Relaxed structures from a DFT study of interstitial O at the coincidence interface of C54 TiSi2(001) with Ru(0001)

They can include metastable forms and reference structures, such as a clean host or a free molecule. Learned potentials proposed many of the starting structures, and made any amorphous part.

A periodic cell (ORu48Si56Ti28), relaxed in r2SCAN with the first 24 atoms held:
133
Lattice="9.5153 0 0 4.7153 8.2648 0 -1.969 -2.0813 23.2306" pbc="T T T"
Ru 2.445 -1.379 18.909
Ru 7.202 -1.379 18.909
Ru 4.803 2.753 18.909
Ru 9.56 2.753 18.909
Ru 0.071 0.02 18.952
Ru 4.828 0.02 18.952
Ru 2.451 1.391 18.99
Ru 7.209 1.391 18.99
Ru 2.429 4.152 18.952
Ru 7.186 4.152 18.952
Ru 4.808 5.523 18.99
Ru 9.566 5.523 18.99
Si -0.658 -1.303 20.881
Si 4.1 -1.303 20.881
Si 1.756 -0.006 20.886
Si 6.514 -0.006 20.886
Si 1.7 2.829 20.881
Si 6.458 2.829 20.881
Si 4.114 4.127 20.886
Si 8.872 4.127 20.886
Ti 4.128 1.396 21.057
Ti 8.885 1.396 21.057
Ti 6.485 5.529 21.057
Ti 11.243 5.529 21.057
Si 0.197 0.092 2.013
Si 4.948 0.091 2.021
Ti 2.607 1.486 2.033
Ti 7.364 1.487 2.023
Si 5.019 2.883 2.022
Si 9.777 2.885 2.024
Si 2.55 4.227 2.019
Si 7.305 4.226 2.016
Ti 4.965 5.619 2.021
Ti 9.721 5.619 2.03
Si 7.377 7.015 2.025
Si 12.129 7.019 2.018
Si 8.583 0.804 4.131
Si 6.139 2.15 4.146
Ti 3.783 3.546 4.148
Ti 8.536 3.552 4.147
Si 6.186 4.952 4.146
Si 3.736 6.295 4.125
Si 3.832 0.805 4.158
Si 1.382 2.158 4.155
Si 10.941 4.944 4.158
Si 8.497 6.292 4.157
Ti 6.139 7.682 4.153
Ti 10.896 7.678 4.157
Si 8.554 2.123 6.245
Ti 6.175 3.536 6.247
Si 3.826 4.995 6.241
Ti 13.269 7.685 6.246
Si 1.464 0.822 6.281
Si 6.211 0.825 6.287
Si 3.752 2.139 6.293
Ti 10.94 3.552 6.283
Si 8.583 4.948 6.271
Si 6.102 6.273 6.3
Si 10.87 6.272 6.297
Ti 8.52 7.681 6.294
Si 7.45 2.771 8.326
Si 4.805 4.046 8.334
Si 2.553 0.053 8.418
Si 7.339 0.055 8.398
Ti 9.743 1.466 8.444
Si 9.695 4.17 8.402
Ti 7.379 5.634 8.432
Ti 12.132 5.596 8.45
Si 9.756 7.03 8.435
Si 4.94 7.108 8.387
Ti 4.968 1.473 8.471
Si 2.59 2.876 8.451
O 5.959 4.626 9.558
Ti 2.463 1.455 10.517
Ti 7.256 1.479 10.479
Ti 9.52 5.568 10.474
Ti 4.706 5.721 10.555
Si 4.846 0.04 10.686
Si 0.108 0.161 10.684
Si 9.647 2.789 10.681
Si 7.256 4.131 10.709
Si 2.424 4.228 10.675
Si 11.884 6.943 10.671
Si 7.25 6.969 10.716
Si 4.84 2.539 10.8
Ru 4.024 4.123 12.513
Ru 1.651 0.028 12.607
Ru 6.414 0.024 12.594
Ru 1.64 2.763 12.623
Ru 6.408 2.763 12.615
Ru 8.801 4.147 12.64
Ru 6.395 5.519 12.618
Ru 3.983 6.934 12.595
Ru 8.776 6.884 12.64
Ru 3.994 1.345 12.712
Ru 8.765 1.392 12.653
Ru 11.11 5.519 12.656
Ru 7.192 1.385 14.739
Ru 4.806 2.768 14.748
Ru 2.439 4.149 14.748
Ru 7.182 4.151 14.746
Ru 4.795 5.514 14.7
Ru 0.071 0.013 14.76
Ru 4.838 0.002 14.774
Ru 2.414 1.391 14.753
Ru 9.569 2.756 14.763
Ru 9.555 5.517 14.752
Ru 7.168 6.892 14.752
Ru 11.921 6.891 14.753
Ru -0.715 -1.375 16.811
Ru 4.039 -1.375 16.819
Ru 1.659 0.005 16.821
Ru 6.424 0.009 16.822
Ru 4.017 1.384 16.841
Ru 8.775 1.381 16.842
Ru 1.645 2.767 16.823
Ru 6.399 2.765 16.815
Ru 4.022 4.146 16.808
Ru 8.772 4.141 16.819
Ru 6.372 5.514 16.836
Ru 11.139 5.513 16.845
Si 0.577 -1.974 23.14
Si 5.335 -1.973 23.136
Ti 3 -0.591 23.097
Ti 7.757 -0.588 23.097
Si 0.665 0.789 23.129
Si 5.422 0.792 23.126
Si 2.935 2.155 23.137
Si 7.693 2.158 23.14
Ti 5.357 3.542 23.097
Ti 10.116 3.542 23.096
Si 3.022 4.923 23.125
Si 7.781 4.922 23.129

A periodic cell (ORu48Si56Ti28), relaxed in r2SCAN with the first 24 atoms held:
133
Lattice="9.5153 0 0 4.7153 8.2648 0 -1.969 -2.0813 23.2306" pbc="T T T"
Ru 2.445 -1.379 18.909
Ru 7.202 -1.379 18.909
Ru 4.803 2.753 18.909
Ru 9.56 2.753 18.909
Ru 0.071 0.02 18.952
Ru 4.828 0.02 18.952
Ru 2.451 1.391 18.99
Ru 7.209 1.391 18.99
Ru 2.429 4.152 18.952
Ru 7.186 4.152 18.952
Ru 4.808 5.523 18.99
Ru 9.566 5.523 18.99
Si -0.658 -1.303 20.881
Si 4.1 -1.303 20.881
Si 1.756 -0.006 20.886
Si 6.514 -0.006 20.886
Si 1.7 2.829 20.881
Si 6.458 2.829 20.881
Si 4.114 4.127 20.886
Si 8.872 4.127 20.886
Ti 4.128 1.396 21.057
Ti 8.885 1.396 21.057
Ti 6.485 5.529 21.057
Ti 11.243 5.529 21.057
Si 0.192 0.112 2.014
Si 4.953 0.11 2.014
Ti 2.608 1.503 2.016
Ti 7.364 1.508 2.026
Si 5.019 2.903 2.025
Si 9.772 2.903 2.017
Si 2.554 4.242 2.017
Si 7.304 4.245 2.02
Ti 4.967 5.639 2.03
Ti 9.727 5.634 2.024
Si 7.385 7.034 2.015
Si 12.137 7.036 2.023
Si 3.831 0.848 4.134
Si 8.588 0.849 4.144
Si 1.399 2.21 4.128
Si 8.498 6.301 4.136
Ti 6.143 7.705 4.138
Ti 10.903 7.712 4.149
Si 6.144 2.192 4.153
Ti 3.788 3.582 4.157
Ti 8.544 3.582 4.15
Si 6.193 4.98 4.162
Si 10.95 4.969 4.152
Si 3.74 6.314 4.154
Ti 3.847 -0.555 6.222
Si 1.357 0.868 6.193
Ti 8.56 -0.542 6.268
Si 6.233 0.854 6.274
Si 3.777 2.179 6.275
Si 8.501 2.196 6.283
Ti 6.167 3.592 6.29
Ti 10.932 3.574 6.282
Si 3.837 5.003 6.29
Si 8.581 4.99 6.287
Si 10.899 6.297 6.276
Si 6.143 6.351 6.309
Si 2.671 0.393 8.132
Si 7.333 0.088 8.414
Ti 5.034 1.524 8.438
Ti 9.726 1.516 8.419
Si 7.398 2.96 8.425
Si 4.939 4.216 8.418
Si 9.708 4.216 8.415
Si 4.857 7.003 8.407
Si 9.805 7.055 8.382
Si 2.643 2.948 8.455
Ti 12.091 5.627 8.46
Ti 7.374 5.712 8.457
O 2.569 -0.591 9.532
Ti 2.519 1.378 10.455
Ti 7.304 1.539 10.503
Ti 4.821 5.6 10.514
Ti 9.697 5.628 10.514
Si 7.23 4.264 10.648
Si 0.076 0.139 10.694
Si 4.998 0.142 10.68
Si 4.903 2.792 10.678
Si 9.698 2.789 10.663
Si 2.486 4.197 10.677
Si 12.045 6.962 10.671
Si 7.251 6.732 10.925
Ru 8.77 4.13 12.542
Ru 1.634 0.015 12.607
Ru 6.447 0.008 12.59
Ru 4.005 1.372 12.622
Ru 1.664 2.733 12.596
Ru 6.399 2.748 12.626
Ru 4.018 4.135 12.586
Ru 4.004 6.879 12.623
Ru 8.802 6.896 12.629
Ru 8.772 1.369 12.677
Ru 6.343 5.454 12.708
Ru 11.135 5.503 12.656
Ru 2.442 1.376 14.73
Ru 7.19 1.378 14.74
Ru 9.571 2.76 14.745
Ru 9.553 5.497 14.729
Ru 0.062 0 14.772
Ru 4.835 0.02 14.754
Ru 4.806 2.743 14.753
Ru 2.424 4.133 14.751
Ru 7.199 4.124 14.762
Ru 4.775 5.513 14.757
Ru 7.168 6.882 14.753
Ru 11.922 6.878 14.755
Ru -0.718 -1.377 16.823
Ru 4.045 -1.376 16.813
Ru 1.663 0.005 16.814
Ru 6.42 0.004 16.82
Ru 4.016 1.376 16.84
Ru 8.777 1.381 16.841
Ru 1.641 2.754 16.815
Ru 6.4 2.755 16.82
Ru 4.016 4.131 16.816
Ru 8.78 4.135 16.818
Ru 6.377 5.506 16.842
Ru 11.133 5.506 16.843
Si 0.582 -1.961 23.132
Si 5.34 -1.96 23.138
Ti 3.004 -0.575 23.096
Ti 7.762 -0.576 23.096
Si 0.67 0.807 23.125
Si 5.427 0.806 23.127
Si 2.939 2.174 23.138
Si 7.697 2.174 23.134
Ti 5.361 3.555 23.094
Ti 10.12 3.557 23.097
Si 3.027 4.935 23.125
Si 7.784 4.936 23.125

A periodic cell (ORu48Si56Ti28), relaxed in r2SCAN with the first 24 atoms held:
133
Lattice="9.5153 0 0 4.7153 8.2648 0 -1.969 -2.0813 23.2306" pbc="T T T"
Ru 2.445 -1.379 18.909
Ru 7.202 -1.379 18.909
Ru 4.803 2.753 18.909
Ru 9.56 2.753 18.909
Ru 0.071 0.02 18.952
Ru 4.828 0.02 18.952
Ru 2.451 1.391 18.99
Ru 7.209 1.391 18.99
Ru 2.429 4.152 18.952
Ru 7.186 4.152 18.952
Ru 4.808 5.523 18.99
Ru 9.566 5.523 18.99
Si -0.658 -1.303 20.881
Si 4.1 -1.303 20.881
Si 1.756 -0.006 20.886
Si 6.514 -0.006 20.886
Si 1.7 2.829 20.881
Si 6.458 2.829 20.881
Si 4.114 4.127 20.886
Si 8.872 4.127 20.886
Ti 4.128 1.396 21.057
Ti 8.885 1.396 21.057
Ti 6.485 5.529 21.057
Ti 11.243 5.529 21.057
Si 0.191 0.075 2.012
Si 4.944 0.073 2.019
Ti 2.6 1.467 2.026
Ti 7.357 1.472 2.016
Si 5.01 2.867 2.02
Si 9.772 2.866 2.019
Si 2.541 4.207 2.018
Si 7.295 4.209 2.009
Ti 4.954 5.606 2.025
Ti 9.713 5.601 2.03
Si 7.375 6.997 2.027
Si 12.124 7 2.023
Si 8.562 0.761 4.128
Si 1.372 2.122 4.143
Si 6.13 2.122 4.134
Ti 3.771 3.521 4.149
Ti 8.53 3.528 4.137
Si 6.179 4.932 4.138
Si 3.815 0.776 4.152
Si 10.935 4.92 4.153
Si 3.726 6.266 4.151
Si 8.483 6.253 4.163
Ti 10.884 7.65 4.158
Ti 6.129 7.652 4.15
Si 8.614 2.105 6.194
Ti 6.123 3.524 6.224
Si 1.469 0.778 6.279
Si 6.193 0.789 6.27
Si 3.737 2.113 6.276
Ti 10.925 3.515 6.266
Si 3.788 4.936 6.271
Si 8.542 4.881 6.308
Si 6.108 6.243 6.292
Si 10.848 6.228 6.295
Ti 8.518 7.643 6.29
Ti 13.268 7.66 6.279
Si 7.294 2.547 8.132
Si 2.566 -0.001 8.416
Si 7.316 -0.005 8.435
Ti 4.932 1.425 8.437
Ti 9.756 1.438 8.421
Si 2.635 2.871 8.415
Si 4.878 4.172 8.375
Si 9.827 4.214 8.403
Si 4.973 7.003 8.42
Si 9.737 6.999 8.433
Ti 7.316 5.51 8.462
Ti 12.112 5.59 8.457
O 7.396 3.537 9.526
Ti 2.532 1.432 10.492
Ti 7.289 1.541 10.453
Ti 4.823 5.598 10.505
Ti 9.687 5.595 10.527
Si 0.118 0.107 10.659
Si 4.893 0.1 10.672
Si 4.858 2.754 10.701
Si 9.759 2.77 10.685
Si 2.493 4.209 10.675
Si 7.265 6.9 10.658
Si 12.034 6.958 10.672
Si 7.231 4.403 10.945
Ru 1.659 0.02 12.568
Ru 6.43 0.039 12.552
Ru 8.765 1.403 12.615
Ru 1.675 2.765 12.628
Ru 6.394 2.769 12.614
Ru 4.017 4.169 12.597
Ru 8.822 4.15 12.61
Ru 4.009 6.909 12.617
Ru 8.763 6.904 12.606
Ru 4.012 1.396 12.665
Ru 11.138 5.526 12.659
Ru 6.329 5.584 12.733
Ru 4.832 0.02 14.748
Ru 2.433 1.389 14.734
Ru 7.199 1.396 14.721
Ru 9.557 5.538 14.738
Ru 11.923 6.908 14.748
Ru 0.069 0.031 14.751
Ru 4.804 2.771 14.761
Ru 9.573 2.754 14.752
Ru 2.429 4.158 14.762
Ru 7.188 4.152 14.758
Ru 4.769 5.525 14.76
Ru 7.179 6.919 14.766
Ru -0.719 -1.358 16.818
Ru 4.046 -1.363 16.821
Ru 1.661 0.016 16.818
Ru 6.42 0.017 16.814
Ru 4.019 1.384 16.842
Ru 8.773 1.389 16.839
Ru 1.643 2.766 16.82
Ru 6.401 2.762 16.814
Ru 4.017 4.144 16.824
Ru 8.781 4.146 16.814
Ru 6.377 5.521 16.842
Ru 11.134 5.522 16.842
Si 0.571 -1.99 23.14
Si 5.328 -1.99 23.136
Ti 2.994 -0.605 23.096
Ti 7.751 -0.603 23.095
Si 0.658 0.776 23.127
Si 5.417 0.778 23.122
Si 2.929 2.144 23.137
Si 7.686 2.146 23.138
Ti 5.352 3.53 23.094
Ti 10.109 3.528 23.097
Si 3.017 4.907 23.124
Si 7.774 4.907 23.128

A periodic cell (ORu48Si56Ti28), relaxed in r2SCAN with the first 24 atoms held:
133
Lattice="9.5153 0 0 4.7153 8.2648 0 -1.969 -2.0813 23.2306" pbc="T T T"
Ru 2.445 -1.379 18.909
Ru 7.202 -1.379 18.909
Ru 4.803 2.753 18.909
Ru 9.56 2.753 18.909
Ru 0.071 0.02 18.952
Ru 4.828 0.02 18.952
Ru 2.451 1.391 18.99
Ru 7.209 1.391 18.99
Ru 2.429 4.152 18.952
Ru 7.186 4.152 18.952
Ru 4.808 5.523 18.99
Ru 9.566 5.523 18.99
Si -0.658 -1.303 20.881
Si 4.1 -1.303 20.881
Si 1.756 -0.006 20.886
Si 6.514 -0.006 20.886
Si 1.7 2.829 20.881
Si 6.458 2.829 20.881
Si 4.114 4.127 20.886
Si 8.872 4.127 20.886
Ti 4.128 1.396 21.057
Ti 8.885 1.396 21.057
Ti 6.485 5.529 21.057
Ti 11.243 5.529 21.057
Si 0.19 0.085 2.017
Si 4.948 0.084 2.019
Ti 2.605 1.478 2.031
Ti 7.361 1.48 2.035
Si 5.015 2.878 2.024
Si 9.776 2.875 2.018
Si 2.549 4.217 2.018
Si 7.301 4.219 2.019
Ti 4.963 5.613 2.031
Ti 9.721 5.611 2.026
Si 7.375 7.008 2.018
Si 12.132 7.009 2.026
Si 1.374 2.144 4.146
Si 6.126 2.152 4.15
Ti 8.535 3.528 4.139
Si 8.488 6.27 4.14
Ti 6.137 7.668 4.146
Si 3.825 0.796 4.156
Si 8.583 0.797 4.159
Ti 3.772 3.535 4.154
Si 6.181 4.941 4.164
Si 10.937 4.933 4.15
Si 3.73 6.276 4.152
Ti 10.892 7.666 4.156
Si 8.597 4.922 6.234
Si 1.414 0.811 6.262
Si 6.205 0.82 6.269
Si 3.742 2.13 6.293
Si 8.508 2.135 6.289
Ti 6.158 3.548 6.288
Ti 10.914 3.536 6.272
Si 3.814 4.949 6.271
Si 6.1 6.286 6.294
Si 10.873 6.259 6.295
Ti 8.504 7.652 6.275
Ti 13.285 7.671 6.292
Si 2.694 0.274 8.314
Si 7.252 0.085 8.393
Ti 5.006 1.487 8.445
Si 2.615 2.898 8.435
Si 7.368 2.879 8.425
Si 4.84 4.079 8.385
Si 9.722 4.153 8.418
Ti 7.433 5.546 8.402
Si 9.736 7.044 8.419
Ti 9.72 1.468 8.467
Ti 12.121 5.61 8.46
Si 4.725 7.189 8.534
O 6.062 6.515 9.473
Ti 2.479 1.433 10.49
Ti 7.21 1.477 10.506
Ti 4.709 5.505 10.54
Ti 9.53 5.607 10.47
Si 4.855 0.09 10.668
Si 4.892 2.742 10.696
Si 9.627 2.805 10.69
Si 2.361 4.205 10.681
Si 7.238 4.173 10.711
Si 11.952 6.929 10.683
Si 7.284 6.997 10.72
Si 0.035 0.265 10.771
Ru 1.65 0.028 12.589
Ru 6.408 0.023 12.59
Ru 4.003 1.379 12.646
Ru 1.641 2.761 12.62
Ru 6.404 2.757 12.634
Ru 4.005 4.126 12.567
Ru 8.79 4.158 12.606
Ru 6.387 5.532 12.601
Ru 4.006 6.911 12.561
Ru 8.745 1.417 12.706
Ru 11.107 5.523 12.661
Ru 8.787 6.894 12.667
Ru 2.434 1.393 14.738
Ru 4.797 5.524 14.703
Ru 7.161 6.895 14.739
Ru 11.933 6.897 14.747
Ru 0.069 0.011 14.757
Ru 4.831 0.023 14.763
Ru 7.172 1.386 14.75
Ru 4.806 2.765 14.752
Ru 9.573 2.772 14.768
Ru 2.426 4.152 14.752
Ru 7.186 4.154 14.752
Ru 9.553 5.521 14.751
Ru -0.713 -1.375 16.809
Ru 4.036 -1.367 16.818
Ru 1.661 0.008 16.814
Ru 6.42 0.007 16.822
Ru 4.018 1.386 16.838
Ru 8.775 1.381 16.842
Ru 1.646 2.765 16.82
Ru 6.397 2.768 16.82
Ru 4.019 4.147 16.811
Ru 8.773 4.145 16.816
Ru 6.374 5.519 16.835
Ru 11.138 5.517 16.843
Si 0.574 -1.979 23.138
Si 5.332 -1.979 23.141
Ti 2.997 -0.596 23.097
Ti 7.755 -0.597 23.096
Si 0.663 0.783 23.128
Si 5.419 0.783 23.13
Si 2.932 2.152 23.14
Si 7.689 2.15 23.138
Ti 5.355 3.536 23.096
Ti 10.112 3.537 23.097
Si 3.02 4.915 23.128
Si 7.778 4.916 23.128

A periodic cell (ORu48Si56Ti28), relaxed in r2SCAN with the first 24 atoms held:
133
Lattice="9.5153 0 0 4.7153 8.2648 0 -1.969 -2.0813 23.2306" pbc="T T T"
Ru 2.445 -1.379 18.909
Ru 7.202 -1.379 18.909
Ru 4.803 2.753 18.909
Ru 9.56 2.753 18.909
Ru 0.071 0.02 18.952
Ru 4.828 0.02 18.952
Ru 2.451 1.391 18.99
Ru 7.209 1.391 18.99
Ru 2.429 4.152 18.952
Ru 7.186 4.152 18.952
Ru 4.808 5.523 18.99
Ru 9.566 5.523 18.99
Si -0.658 -1.303 20.881
Si 4.1 -1.303 20.881
Si 1.756 -0.006 20.886
Si 6.514 -0.006 20.886
Si 1.7 2.829 20.881
Si 6.458 2.829 20.881
Si 4.114 4.127 20.886
Si 8.872 4.127 20.886
Ti 4.128 1.396 21.057
Ti 8.885 1.396 21.057
Ti 6.485 5.529 21.057
Ti 11.243 5.529 21.057
Si 0.157 0.086 2.016
Si 4.914 0.086 2.018
Ti 2.57 1.479 2.029
Ti 7.328 1.481 2.026
Si 4.982 2.877 2.024
Si 9.742 2.878 2.026
Si 2.514 4.219 2.019
Si 7.272 4.219 2.018
Ti 4.929 5.613 2.029
Ti 9.685 5.612 2.031
Si 7.343 7.009 2.026
Si 12.097 7.01 2.023
Si 8.541 0.805 4.148
Si 6.097 2.143 4.146
Si 6.14 4.935 4.15
Si 3.695 6.281 4.145
Si 3.783 0.796 4.154
Si 1.341 2.146 4.151
Ti 3.739 3.538 4.153
Ti 8.497 3.54 4.154
Si 10.899 4.935 4.155
Si 8.452 6.276 4.156
Ti 6.096 7.672 4.151
Ti 10.856 7.672 4.153
Si 1.393 0.815 6.277
Si 6.15 0.819 6.276
Si 3.697 2.123 6.276
Si 8.458 2.132 6.273
Ti 6.103 3.544 6.265
Ti 10.864 3.538 6.276
Si 8.525 4.938 6.29
Si 3.746 4.956 6.276
Si 6.061 6.264 6.279
Si 10.811 6.264 6.283
Ti 8.456 7.667 6.285
Ti 13.219 7.677 6.266
Si 2.483 0.018 8.406
Si 7.271 0.051 8.385
Ti 4.92 1.454 8.44
Ti 9.675 1.468 8.444
Si 2.565 2.873 8.399
Si 7.303 2.891 8.399
Si 4.819 4.142 8.364
Si 9.633 4.173 8.417
Ti 7.285 5.613 8.435
Ti 12.007 5.597 8.447
Si 4.895 7.026 8.383
Si 9.675 7.011 8.412
Ti 2.513 1.477 10.475
Ti 7.27 1.453 10.457
O 6.584 5.539 10.528
Ti 4.64 5.572 10.464
Ti 9.708 5.609 10.512
Si 11.969 6.995 10.648
Si 0.115 0.103 10.679
Si 4.936 0.176 10.689
Si 9.687 2.706 10.696
Si 4.909 2.769 10.678
Si 7.52 4.003 10.651
Si 2.404 4.163 10.659
Si 7.516 7.133 10.654
Ru 4.025 4.14 12.536
Ru 1.684 0.001 12.56
Ru 6.441 0.022 12.592
Ru 1.67 2.749 12.62
Ru 6.432 2.769 12.6
Ru 8.821 4.161 12.612
Ru 11.15 5.518 12.647
Ru 4.012 6.9 12.574
Ru 8.797 6.881 12.644
Ru 4.022 1.381 12.664
Ru 8.777 1.381 12.667
Ru 6.42 5.521 12.738
Ru 0.085 0.011 14.748
Ru 2.444 1.38 14.738
Ru 7.201 1.391 14.737
Ru 4.822 2.759 14.742
Ru 4.785 5.518 14.708
Ru 9.582 5.516 14.743
Ru 4.839 0.018 14.763
Ru 9.578 2.756 14.759
Ru 2.449 4.145 14.755
Ru 7.202 4.138 14.751
Ru 7.183 6.899 14.753
Ru 11.949 6.891 14.751
Ru -0.704 -1.373 16.812
Ru 4.048 -1.373 16.815
Ru 1.666 0.009 16.815
Ru 6.427 0.007 16.817
Ru 4.022 1.385 16.843
Ru 8.781 1.378 16.843
Ru 1.649 2.761 16.818
Ru 6.405 2.761 16.816
Ru 4.032 4.141 16.809
Ru 8.781 4.141 16.815
Ru 6.382 5.513 16.842
Ru 11.147 5.514 16.845
Si 0.563 -1.981 23.137
Si 5.321 -1.981 23.136
Ti 2.987 -0.596 23.097
Ti 7.744 -0.596 23.097
Si 0.651 0.784 23.132
Si 5.409 0.786 23.131
Si 2.921 2.152 23.136
Si 7.678 2.151 23.138
Ti 5.344 3.536 23.097
Ti 10.101 3.536 23.097
Si 3.008 4.915 23.131
Si 7.767 4.916 23.132

A periodic cell (ORu48Si56Ti28), relaxed in r2SCAN with the first 24 atoms held:
133
Lattice="9.5153 0 0 4.7153 8.2648 0 -1.969 -2.0813 23.2306" pbc="T T T"
Ru 2.445 -1.379 18.909
Ru 7.202 -1.379 18.909
Ru 4.803 2.753 18.909
Ru 9.56 2.753 18.909
Ru 0.071 0.02 18.952
Ru 4.828 0.02 18.952
Ru 2.451 1.391 18.99
Ru 7.209 1.391 18.99
Ru 2.429 4.152 18.952
Ru 7.186 4.152 18.952
Ru 4.808 5.523 18.99
Ru 9.566 5.523 18.99
Si -0.658 -1.303 20.881
Si 4.1 -1.303 20.881
Si 1.756 -0.006 20.886
Si 6.514 -0.006 20.886
Si 1.7 2.829 20.881
Si 6.458 2.829 20.881
Si 4.114 4.127 20.886
Si 8.872 4.127 20.886
Ti 4.128 1.396 21.057
Ti 8.885 1.396 21.057
Ti 6.485 5.529 21.057
Ti 11.243 5.529 21.057
Si 0.184 0.102 2.01
Si 4.943 0.101 2.009
Ti 2.599 1.496 2.021
Ti 7.358 1.494 2.017
Si 5.013 2.89 2.01
Si 9.769 2.893 2.018
Si 2.541 4.235 2.008
Si 7.302 4.233 2.01
Ti 4.957 5.628 2.017
Ti 9.716 5.628 2.022
Si 7.37 7.023 2.015
Si 12.126 7.024 2.014
Si 3.819 0.824 4.138
Si 8.578 0.827 4.14
Si 1.375 2.171 4.142
Si 6.133 2.162 4.132
Ti 3.776 3.56 4.129
Ti 8.53 3.561 4.143
Si 6.175 4.96 4.133
Si 10.935 4.955 4.144
Si 3.734 6.307 4.132
Si 8.49 6.301 4.14
Ti 6.134 7.696 4.138
Ti 10.888 7.692 4.138
Ti 6.174 3.562 6.234
Si 3.792 4.97 6.24
Si 1.453 0.84 6.259
Si 6.211 0.839 6.262
Si 3.765 2.166 6.268
Si 8.515 2.156 6.273
Ti 10.918 3.563 6.27
Si 8.562 4.974 6.27
Si 6.117 6.292 6.269
Si 10.863 6.297 6.263
Ti 8.517 7.699 6.258
Ti 13.273 7.697 6.26
Si 4.929 4.248 8.278
Si 2.577 0.069 8.359
Si 7.333 0.068 8.385
Ti 4.989 1.496 8.422
Ti 9.736 1.493 8.423
Si 2.653 2.903 8.407
Si 7.381 2.911 8.39
Si 9.677 4.198 8.381
Ti 7.325 5.609 8.448
Ti 12.063 5.624 8.39
Si 9.729 7.036 8.396
Si 4.973 7.066 8.377
Ti 2.447 1.398 10.472
Ti 7.255 1.489 10.467
Ti 9.641 5.615 10.473
Ti 4.977 5.74 10.487
Si 4.881 0.034 10.644
Si 2.276 4.102 10.594
Si 0.055 0.163 10.66
Si 4.879 2.528 10.704
Si 9.592 2.772 10.677
Si 7.248 4.236 10.679
Si 7.343 6.921 10.661
Si 12.035 6.908 10.657
O 4.036 4.075 10.835
Ru 1.655 -0.008 12.522
Ru 6.425 0.006 12.554
Ru 4.005 1.386 12.647
Ru 1.667 2.757 12.584
Ru 6.395 2.758 12.604
Ru 8.784 4.151 12.582
Ru 11.148 5.488 12.637
Ru 4.009 6.901 12.61
Ru 8.776 6.872 12.624
Ru 8.763 1.377 12.661
Ru 6.387 5.51 12.662
Ru 4.02 4.136 12.868
Ru 0.077 0.009 14.746
Ru 2.422 1.369 14.72
Ru 7.184 1.374 14.732
Ru 9.562 5.504 14.726
Ru 7.172 6.896 14.748
Ru 11.92 6.893 14.741
Ru 4.842 0.008 14.756
Ru 4.828 2.721 14.787
Ru 9.568 2.76 14.754
Ru 2.394 4.137 14.791
Ru 7.197 4.138 14.753
Ru 4.822 5.564 14.775
Ru -0.723 -1.362 16.817
Ru 4.046 -1.375 16.814
Ru 1.661 0.005 16.814
Ru 6.424 0.005 16.819
Ru 4.013 1.37 16.842
Ru 8.778 1.379 16.84
Ru 1.638 2.749 16.821
Ru 6.411 2.758 16.823
Ru 4.022 4.14 16.826
Ru 8.779 4.141 16.819
Ru 6.39 5.514 16.843
Ru 11.13 5.519 16.844
Si 0.578 -1.968 23.135
Si 5.335 -1.967 23.132
Ti 3 -0.584 23.091
Ti 7.758 -0.583 23.093
Si 0.665 0.796 23.123
Si 5.422 0.797 23.122
Si 2.934 2.164 23.132
Si 7.693 2.166 23.134
Ti 5.357 3.549 23.092
Ti 10.115 3.549 23.092
Si 3.022 4.929 23.123
Si 7.78 4.928 23.124
